Relaxed point defects in ZnMgO2 (I-42d)

Each is one defect in a periodic cell, named by the atoms that it adds and removes. Nearby atoms may have rearranged, and its site needn't be the most stable one. Unless it was free, the lattice is the bulk crystal's, which may come from another functional.

One Zn vacancy (Mg20O40Zn19, net moment 2 μB), relaxed in r2SCAN+rVV10:
79
Lattice="-9.0583 4.5292 0 -4.5292 -9.0583 0 -4.5292 -18.1167 9.1393" pbc="T T T"
Mg -6.806 -6.789 0.029
Zn -9.07 -4.52 0.012
Mg -6.794 -2.267 0.004
Zn -4.52 -0.01 0.007
Mg -6.784 2.261 0.03
O -7.919 -3.391 1.149
O -3.396 -3.411 1.129
O -10.191 -1.124 1.132
O -5.669 -1.14 1.144
O -7.925 -7.926 1.157
O -10.197 -5.659 1.161
O -5.687 -5.652 1.161
O -7.904 1.121 1.158
O -5.779 -10.334 1.276
O -3.285 -7.785 1.281
Zn -9.043 -11.325 2.28
Mg -11.315 -9.072 2.291
Mg -6.795 -9.041 2.294
Zn -13.584 -6.81 2.292
Zn -9.059 -6.792 2.303
Zn -4.54 -6.78 2.297
Mg -11.328 -4.547 2.302
Mg -6.803 -4.517 2.298
Mg -2.264 -4.531 2.269
Zn -9.073 -2.266 2.288
O -7.924 -14.694 3.438
O -10.184 -12.461 3.426
O -5.665 -12.485 3.438
O -12.456 -10.185 3.427
O -7.929 -10.178 3.436
O -3.403 -10.196 3.438
O -10.192 -7.946 3.433
O -5.669 -7.921 3.439
O -7.927 -5.644 3.442
O -10.19 -3.413 3.444
Zn -6.796 -15.851 4.572
Zn -11.327 -15.846 4.587
Mg -13.588 -13.588 4.587
Mg -9.054 -13.571 4.572
Zn -11.316 -11.319 4.567
Zn -6.796 -11.325 4.565
Mg -13.582 -9.07 4.572
Mg -9.06 -9.059 4.574
Mg -4.543 -9.065 4.56
Zn -11.328 -6.806 4.574
O -12.472 -16.985 5.713
O -7.959 -16.983 5.697
O -14.723 -14.724 5.709
O -10.162 -14.714 5.708
O -5.652 -14.722 5.709
O -12.452 -12.453 5.708
O -7.93 -12.454 5.716
O -3.416 -12.464 5.715
O -10.174 -10.192 5.714
O -5.657 -10.191 5.709
Mg -9.075 -20.391 6.848
Zn -6.816 -18.124 6.843
Zn -15.853 -18.121 6.853
Zn -11.319 -18.105 6.859
Mg -9.059 -15.852 6.869
Mg -13.605 -15.848 6.854
Zn -11.308 -13.576 6.852
Zn -6.798 -13.602 6.861
Mg -13.573 -11.33 6.852
Mg -9.044 -11.314 6.854
O -5.812 -16.872 7.866
O -12.312 -14.83 7.871
O -14.707 -21.491 7.988
O -10.2 -21.508 7.998
O -16.989 -19.259 7.992
O -12.446 -19.256 8
O -7.942 -19.272 7.982
O -14.719 -16.98 7.99
O -10.18 -16.981 8.012
O -7.94 -14.721 8.013
Zn -9.072 -22.659 9.136
Mg -15.848 -20.376 9.12
Mg -6.802 -20.389 9.114
Zn -13.576 -18.107 9.136
